Relaxed structures: P63/mmc Ru(0001) on Fm-3m SrTe(100)

14 cells of Ru(0001) on 4 of SrTe(100), with [1-100] along [011]; the film is strained by +1.0% and +0.0% in the plane and −0.1% along its normal. The learned potential PET-MAD placed the film on the substrate, for up to three pairs of terminations. DFT then relaxed up to 6 Å on each side of the interface, with the rest of the substrate held and the rest of the film rigid, and the same atoms of each slab alone.

The interface (Ru84Sr24Te24), relaxed in r2SCAN+rVV10:
132
Lattice="4.723 0 0 0 18.892 0 0 0 43.2" pbc="T T F"
Te 0.004 0.004 6.672
Te 0.004 4.727 6.672
Te 0.004 9.45 6.672
Te 0.004 14.173 6.672
Sr 2.368 2.364 6.798
Sr 2.368 7.087 6.798
Sr 2.368 11.81 6.798
Sr 2.368 16.533 6.798
Sr 0.007 0.004 10.014
Sr 0.007 4.728 10.014
Sr 0.007 9.451 10.014
Sr 0.007 14.174 10.014
Te 2.365 2.365 10.057
Te 2.365 7.089 10.057
Te 2.365 11.812 10.057
Te 2.365 16.535 10.057
Te 0 0 13.364
Sr 2.361 2.361 13.364
Te 0 4.723 13.364
Sr 2.361 7.085 13.364
Te 0 9.446 13.364
Sr 2.361 11.807 13.364
Te 0 14.169 13.364
Sr 2.361 16.53 13.364
Sr 0 0 16.704
Te 2.361 2.361 16.704
Sr 0 4.723 16.704
Te 2.361 7.085 16.704
Sr 0 9.446 16.704
Te 2.361 11.807 16.704
Sr 0 14.169 16.704
Te 2.361 16.53 16.704
Te 4.714 0.004 19.997
Te 4.714 4.715 19.997
Te 0 9.448 19.994
Te 0 14.163 19.994
Sr 2.346 2.359 20.057
Sr 2.356 7.083 20.059
Sr 2.367 11.805 20.06
Sr 2.357 16.527 20.059
Sr 0.044 9.432 23.249
Sr 4.644 4.74 23.254
Sr 0.048 14.174 23.251
Sr 4.648 18.865 23.252
Te 2.342 7.089 23.497
Te 2.35 16.517 23.496
Te 2.207 2.355 23.589
Te 2.478 11.802 23.564
Ru 1.214 0.998 26.031
Ru 3.559 2.341 26.008
Ru 1.213 3.686 26.03
Ru 1.19 6.388 26.014
Ru 3.524 7.743 26.007
Ru 3.505 10.443 26.039
Ru 1.164 11.787 26.018
Ru 3.504 13.133 26.037
Ru 3.522 15.832 26.008
Ru 1.189 17.187 26.013
Ru 3.552 5.044 26.086
Ru 1.19 9.082 26.078
Ru 1.189 14.492 26.08
Ru 3.551 18.531 26.084
Ru 4.348 0.99 28.063
Ru 2.001 2.341 28.102
Ru 4.348 3.693 28.064
Ru 1.976 5.042 28.098
Ru 4.339 6.391 28.075
Ru 1.98 7.74 28.105
Ru 4.335 9.09 28.061
Ru 1.964 10.436 28.098
Ru 4.327 11.787 28.077
Ru 1.964 13.139 28.098
Ru 4.335 14.485 28.062
Ru 1.979 15.835 28.105
Ru 4.339 17.184 28.075
Ru 1.976 18.533 28.097
Ru 1.193 0.995 30.198
Ru 3.555 2.341 30.21
Ru 1.193 3.688 30.198
Ru 3.558 5.04 30.212
Ru 1.19 6.391 30.202
Ru 3.551 7.741 30.21
Ru 1.188 9.087 30.204
Ru 3.55 10.437 30.211
Ru 1.184 11.787 30.206
Ru 3.55 13.138 30.211
Ru 1.188 14.488 30.205
Ru 3.551 15.834 30.21
Ru 1.189 17.184 30.203
Ru 3.558 18.535 30.212
Ru 4.341 0.992 32.345
Ru 1.98 2.341 32.345
Ru 4.341 3.691 32.345
Ru 1.98 5.04 32.345
Ru 4.341 6.39 32.345
Ru 1.98 7.739 32.345
Ru 4.341 9.089 32.345
Ru 1.98 10.438 32.345
Ru 4.341 11.787 32.345
Ru 1.98 13.137 32.345
Ru 4.341 14.486 32.345
Ru 1.98 15.836 32.345
Ru 4.341 17.185 32.345
Ru 1.98 18.535 32.345
Ru 1.187 0.993 34.492
Ru 3.549 2.342 34.492
Ru 1.187 3.692 34.492
Ru 3.549 5.041 34.492
Ru 1.187 6.391 34.492
Ru 3.549 7.74 34.492
Ru 1.187 9.089 34.492
Ru 3.549 10.439 34.492
Ru 1.187 11.788 34.492
Ru 3.549 13.138 34.492
Ru 1.187 14.487 34.492
Ru 3.549 15.837 34.492
Ru 1.187 17.186 34.492
Ru 3.549 18.535 34.492
Ru 4.344 0.993 36.54
Ru 1.983 2.342 36.54
Ru 4.344 3.692 36.54
Ru 1.983 5.041 36.54
Ru 4.344 6.391 36.54
Ru 1.983 7.74 36.54
Ru 4.344 9.09 36.54
Ru 1.983 10.439 36.54
Ru 4.344 11.789 36.54
Ru 1.983 13.138 36.54
Ru 4.344 14.487 36.54
Ru 1.983 15.837 36.54
Ru 4.344 17.186 36.54
Ru 1.983 18.536 36.54

The strained slab of P63/mmc Ru(0001) alone (Ru84), relaxed in r2SCAN+rVV10:
84
Lattice="4.723 0 0 0 18.892 0 0 0 24" pbc="T T F"
Ru 1.186 0.992 6.76
Ru 3.548 2.342 6.76
Ru 1.186 3.691 6.76
Ru 3.548 5.041 6.76
Ru 1.186 6.39 6.76
Ru 3.548 7.739 6.76
Ru 1.186 9.089 6.76
Ru 3.548 10.438 6.76
Ru 1.186 11.788 6.76
Ru 3.548 13.137 6.76
Ru 1.186 14.487 6.76
Ru 3.548 15.836 6.76
Ru 1.186 17.186 6.76
Ru 3.548 18.535 6.76
Ru 4.341 0.992 8.795
Ru 1.98 2.342 8.795
Ru 4.341 3.691 8.795
Ru 1.98 5.041 8.795
Ru 4.341 6.39 8.795
Ru 1.98 7.739 8.795
Ru 4.341 9.089 8.795
Ru 1.98 10.438 8.795
Ru 4.341 11.788 8.795
Ru 1.98 13.137 8.795
Ru 4.341 14.487 8.795
Ru 1.98 15.836 8.795
Ru 4.341 17.185 8.795
Ru 1.98 18.535 8.795
Ru 1.19 0.992 10.918
Ru 3.551 2.342 10.918
Ru 1.19 3.691 10.918
Ru 3.551 5.04 10.918
Ru 1.19 6.39 10.918
Ru 3.551 7.739 10.918
Ru 1.19 9.089 10.918
Ru 3.551 10.438 10.918
Ru 1.19 11.788 10.918
Ru 3.551 13.137 10.918
Ru 1.19 14.487 10.918
Ru 3.551 15.836 10.918
Ru 1.19 17.185 10.918
Ru 3.551 18.535 10.918
Ru 4.342 0.992 13.055
Ru 1.98 2.342 13.055
Ru 4.342 3.691 13.055
Ru 1.98 5.041 13.055
Ru 4.342 6.39 13.055
Ru 1.98 7.739 13.055
Ru 4.342 9.089 13.055
Ru 1.98 10.438 13.055
Ru 4.342 11.788 13.055
Ru 1.98 13.137 13.055
Ru 4.342 14.487 13.055
Ru 1.98 15.836 13.055
Ru 4.342 17.186 13.055
Ru 1.98 18.535 13.055
Ru 1.188 0.993 15.202
Ru 3.55 2.343 15.202
Ru 1.188 3.692 15.202
Ru 3.55 5.041 15.202
Ru 1.188 6.391 15.202
Ru 3.55 7.74 15.202
Ru 1.188 9.09 15.202
Ru 3.55 10.439 15.202
Ru 1.188 11.789 15.202
Ru 3.55 13.138 15.202
Ru 1.188 14.487 15.202
Ru 3.55 15.837 15.202
Ru 1.188 17.186 15.202
Ru 3.55 18.536 15.202
Ru 4.345 0.994 17.249
Ru 1.984 2.343 17.249
Ru 4.345 3.692 17.249
Ru 1.984 5.042 17.249
Ru 4.345 6.391 17.249
Ru 1.984 7.741 17.249
Ru 4.345 9.09 17.249
Ru 1.984 10.44 17.249
Ru 4.345 11.789 17.249
Ru 1.984 13.138 17.249
Ru 4.345 14.488 17.249
Ru 1.984 15.837 17.249
Ru 4.345 17.187 17.249
Ru 1.984 18.536 17.249
